Relaxed crystal structures

Bi3InO6 (Ia-3), relaxed in r2SCAN:
{"group": "Ia-3", "cell": {"a": 10.919}, "sites": [["In", "8b", 0.25, 0.25, 0.25], ["Bi", "24d", 0.4619, 0, 0.25], ["O", "48e", 0.3802, 0.1569, 0.3753]]}

InPaO4 (C2/c), relaxed in r2SCAN:
{"group": "C2/c", "cell": {"a": 7.243, "b": 10.896, "c": 5.28, "beta": 132.12}, "sites": [["In", "4e", 0, 0.0992, 0.25], ["Pa", "4e", 0, 0.6335, 0.25], ["O", "8f", 0.1746, 0.2199, 0.1524], ["O", "8f", 0.2386, 0.4744, 0.2423]]}

RuO4 (I-43m), relaxed in PBEsol:
{"group": "I-43m", "cell": {"a": 5.814}, "sites": [["Ru", "2a", 0, 0, 0], ["O", "8c", 0.1675, 0.1675, 0.1675]]}

Tl3InO6 (Ia-3), relaxed in r2SCAN:
{"group": "Ia-3", "cell": {"a": 10.49}, "sites": [["In", "8b", 0.25, 0.25, 0.25], ["Tl", "24d", 0.4661, 0, 0.25], ["O", "48e", 0.3846, 0.1593, 0.3816]]}

In2Ti2O7 (Fd-3m), relaxed in PBEsol:
{"group": "Fd-3m", "origin": 2, "cell": {"a": 9.932}, "sites": [["In", "16d", 0.5, 0.5, 0.5], ["Ti", "16c", 0, 0, 0], ["O", "48f", 0.3331, 0.125, 0.125], ["O", "8b", 0.375, 0.375, 0.375]]}

BiInO3 (R3c), relaxed in PBEsol:
{"group": "R3c", "cell": {"a": 5.837, "c": 14.582}, "sites": [["Bi", "6a", 0, 0, 0], ["In", "6a", 0, 0, 0.2187], ["O", "18b", 0.419, 0.0343, 0.9449]]}
